Relaxed structures: I41md TaP(001) on Fm-3m Al(100)

9 cells of TaP(001) on 13 of Al(100), with [100] along [015]; the film is strained by +1.9% and +1.9% in the plane and −1.5% along its normal. The learned potential PET-MAD placed the film on the substrate, for up to three pairs of terminations. DFT then relaxed up to 6 Å on each side of the interface, with the rest of the substrate held and the rest of the film rigid, and the same atoms of each slab alone.

The interface (78 Al, 45 P and 45 Ta atoms), relaxed in r2SCAN+rVV10:
168
Lattice="-8.4381 -5.6254 0 5.6254 -8.4381 0 0 0 38.4" pbc="T T F"
Al -1.409 -12.661 7.029
Al -4.221 -9.848 7.029
Al -1.409 -9.848 7.029
Al 1.404 -9.848 7.029
Al -7.034 -7.035 7.029
Al -4.221 -7.035 7.029
Al -1.409 -7.035 7.029
Al 1.404 -7.035 7.029
Al 4.217 -7.035 7.029
Al -4.221 -4.223 7.029
Al -1.409 -4.223 7.029
Al 1.404 -4.223 7.029
Al -1.409 -1.41 7.029
Al -2.815 -11.252 9.058
Al -0.003 -11.252 9.058
Al -5.628 -8.44 9.058
Al -2.815 -8.44 9.058
Al -0.003 -8.44 9.058
Al 2.81 -8.44 9.058
Al -5.628 -5.627 9.058
Al -2.815 -5.627 9.058
Al -0.002 -5.627 9.058
Al 2.81 -5.627 9.058
Al -2.815 -2.814 9.058
Al -0.002 -2.814 9.058
Al -0.003 -0.002 9.058
Al -1.407 -12.657 11.072
Al -4.219 -9.845 11.072
Al -1.407 -9.845 11.072
Al 1.406 -9.845 11.072
Al -7.032 -7.032 11.072
Al -4.219 -7.032 11.072
Al -1.407 -7.032 11.072
Al 1.406 -7.032 11.072
Al 4.219 -7.032 11.072
Al -4.219 -4.219 11.072
Al -1.407 -4.219 11.072
Al 1.406 -4.219 11.072
Al -1.407 -1.407 11.072
Al 0.003 -11.245 13.035
Al -0.006 -8.432 13.03
Al 2.841 -8.43 13.043
Al -2.843 -5.63 13.044
Al 0.005 -5.626 13.031
Al -2.814 -2.811 13.027
Al -0.004 -2.817 13.035
Al -2.811 -11.232 13.06
Al -5.627 -8.454 13.06
Al -2.836 -8.43 13.051
Al -8.425 -5.631 13.064
Al -5.641 -5.619 13.065
Al 2.835 -5.63 13.05
Al -1.363 -9.82 15.042
Al 1.458 -9.809 15.018
Al 1.403 -7.081 15.022
Al -1.401 -6.972 15.024
Al -1.463 -4.247 15.021
Al 1.364 -4.234 15.045
Al -1.43 -12.594 15.093
Al -7.011 -7.089 15.095
Al -4.29 -7.031 15.107
Al 4.29 -7.027 15.103
Al -4.233 -4.198 15.057
Al -1.397 -1.421 15.055
Al -4.218 -9.842 15.156
Al -2.684 -8.376 16.892
Al 2.691 -5.681 16.895
Al 0.051 -11.115 17.005
Al -0.061 -2.93 17.003
Al -2.819 -2.807 17.017
Al 0.135 -8.411 17.103
Al 2.967 -8.444 17.126
Al -2.971 -5.617 17.141
Al -0.13 -5.629 17.103
Al -5.709 -5.473 17.057
Al 0.079 -0.138 17.062
Al -3.118 -11.184 17.663
Al -5.325 -8.468 17.664
Ta 1.793 -9.819 19.256
Ta -1.816 -4.208 19.26
Ta -0.968 -11.754 19.4
Ta 4.645 -7.905 19.413
Ta -0.015 -7.014 19.432
Ta -4.672 -6.118 19.42
Ta 0.945 -2.273 19.397
Ta -2.866 -8.909 19.458
Ta 2.838 -5.112 19.456
P -0.513 -9.384 20.209
P 2.303 -7.481 20.213
P -2.33 -6.543 20.217
P 0.487 -4.643 20.209
P -4.199 -3.738 20.165
P -1.45 -1.848 20.163
P -3.289 -11.236 20.308
P -5.176 -8.413 20.31
P -7.046 -5.606 20.253
Ta 0.463 -10.774 22.097
Ta 3.266 -8.896 22.1
Ta -1.414 -7.951 22.132
Ta 1.389 -6.074 22.131
Ta -3.292 -5.127 22.102
Ta -0.489 -3.25 22.097
Ta -2.351 -12.645 22.154
Ta -4.232 -9.825 22.168
Ta -6.114 -7.004 22.155
P 0.928 -8.428 23.038
P -0.953 -5.596 23.039
P -5.627 -4.663 23.047
P -2.825 -2.792 23.032
P -0.025 -0.922 23.047
P -1.876 -10.297 23.054
P -3.759 -7.467 23.053
P 3.732 -6.557 23.052
P 1.85 -3.728 23.054
Ta -3.294 -11.231 24.92
Ta -0.482 -9.356 24.92
Ta -5.17 -8.418 24.92
Ta 2.331 -7.481 24.92
Ta -2.357 -6.543 24.92
Ta -7.045 -5.606 24.92
Ta 0.456 -4.668 24.92
Ta -4.232 -3.731 24.92
Ta -1.419 -1.856 24.92
P -0.95 -11.7 25.833
P 1.863 -9.825 25.833
P -2.825 -8.887 25.833
P 4.675 -7.95 25.833
P -0.013 -7.012 25.833
P -4.7 -6.075 25.833
P 2.8 -5.137 25.833
P -1.888 -4.2 25.833
P 0.925 -2.325 25.833
Ta -1.885 -10.293 27.697
Ta 0.927 -8.418 27.697
Ta -3.76 -7.481 27.697
Ta 3.74 -6.543 27.697
Ta -0.948 -5.605 27.697
Ta -5.635 -4.668 27.697
Ta 1.865 -3.73 27.697
Ta -2.823 -2.793 27.697
Ta -0.01 -0.917 27.697
P -2.353 -12.638 28.633
P 0.46 -10.763 28.633
P -4.228 -9.825 28.633
P 3.273 -8.888 28.633
P -1.415 -7.95 28.633
P -6.103 -7.012 28.633
P 1.398 -6.075 28.633
P -3.29 -5.137 28.633
P -0.478 -3.262 28.633
Ta -0.943 -11.702 30.57
Ta 1.87 -9.826 30.57
Ta -2.818 -8.889 30.57
Ta 4.683 -7.951 30.57
Ta -0.005 -7.014 30.57
Ta -4.693 -6.076 30.57
Ta 2.808 -5.139 30.57
Ta -1.88 -4.201 30.57
Ta 0.933 -2.326 30.57
P -3.291 -11.234 31.436
P -0.478 -9.359 31.436
P -5.166 -8.421 31.436
P 2.335 -7.484 31.436
P -2.353 -6.546 31.436
P -7.041 -5.609 31.436
P 0.46 -4.671 31.436
P -4.228 -3.733 31.436
P -1.416 -1.858 31.436

The strained slab of I41md TaP(001) alone (45 P and 45 Ta atoms), relaxed in r2SCAN+rVV10:
90
Lattice="-8.4381 -5.6254 0 5.6254 -8.4381 0 0 0 25.6" pbc="T T F"
Ta -1.057 -11.77 6.689
Ta -2.932 -8.957 6.689
Ta 4.79 -7.872 6.707
Ta -4.807 -6.144 6.689
Ta 2.915 -5.059 6.707
Ta 1.04 -2.246 6.707
Ta 1.859 -9.826 6.909
Ta -0.016 -7.013 6.909
Ta -1.891 -4.2 6.909
P -0.556 -9.404 7.39
P 2.401 -7.433 7.364
P -2.431 -6.591 7.39
P 0.526 -4.62 7.364
P -4.306 -3.779 7.39
P -1.349 -1.807 7.364
P -3.287 -11.225 7.587
P -5.162 -8.412 7.587
P -7.037 -5.599 7.587
Ta 3.27 -8.885 9.345
Ta 1.395 -6.072 9.345
Ta -0.48 -3.26 9.345
Ta -2.355 -12.635 9.439
Ta 0.453 -10.763 9.356
Ta -4.231 -9.823 9.439
Ta -1.422 -7.95 9.356
Ta -6.106 -7.01 9.439
Ta -3.297 -5.137 9.356
P -1.874 -10.283 10.32
P 0.926 -8.416 10.306
P -3.749 -7.47 10.32
P 3.722 -6.552 10.316
P -0.949 -5.604 10.306
P -5.624 -4.657 10.32
P 1.847 -3.739 10.316
P -2.824 -2.791 10.306
P -0.028 -0.927 10.316
Ta -3.294 -11.23 12.196
Ta -0.481 -9.354 12.196
Ta -5.169 -8.417 12.196
Ta 2.331 -7.479 12.196
Ta -2.356 -6.542 12.196
Ta -7.044 -5.604 12.196
Ta 0.456 -4.667 12.196
Ta -4.232 -3.729 12.196
Ta -1.419 -1.854 12.196
P -0.949 -11.699 13.109
P 1.863 -9.823 13.109
P -2.825 -8.886 13.109
P 4.676 -7.948 13.109
P -0.012 -7.011 13.109
P -4.7 -6.073 13.109
P 2.801 -5.136 13.109
P -1.887 -4.198 13.109
P 0.926 -2.323 13.109
Ta -1.885 -10.292 14.972
Ta 0.928 -8.416 14.972
Ta -3.76 -7.479 14.972
Ta 3.741 -6.541 14.972
Ta -0.947 -5.604 14.972
Ta -5.635 -4.666 14.972
Ta 1.866 -3.729 14.972
Ta -2.822 -2.791 14.972
Ta -0.01 -0.916 14.972
P -2.352 -12.636 15.908
P 0.46 -10.761 15.908
P -4.227 -9.823 15.908
P 3.273 -8.886 15.908
P -1.415 -7.948 15.908
P -6.103 -7.011 15.908
P 1.398 -6.073 15.908
P -3.29 -5.136 15.908
P -0.477 -3.261 15.908
Ta -0.942 -11.7 17.845
Ta 1.871 -9.825 17.845
Ta -2.817 -8.887 17.845
Ta 4.683 -7.95 17.845
Ta -0.004 -7.012 17.845
Ta -4.692 -6.075 17.845
Ta 2.808 -5.137 17.845
Ta -1.88 -4.199 17.845
Ta 0.933 -2.324 17.845
P -3.29 -11.232 18.711
P -0.477 -9.357 18.711
P -5.165 -8.42 18.711
P 2.335 -7.482 18.711
P -2.353 -6.545 18.711
P -7.041 -5.607 18.711
P 0.46 -4.669 18.711
P -4.228 -3.732 18.711
P -1.415 -1.857 18.711
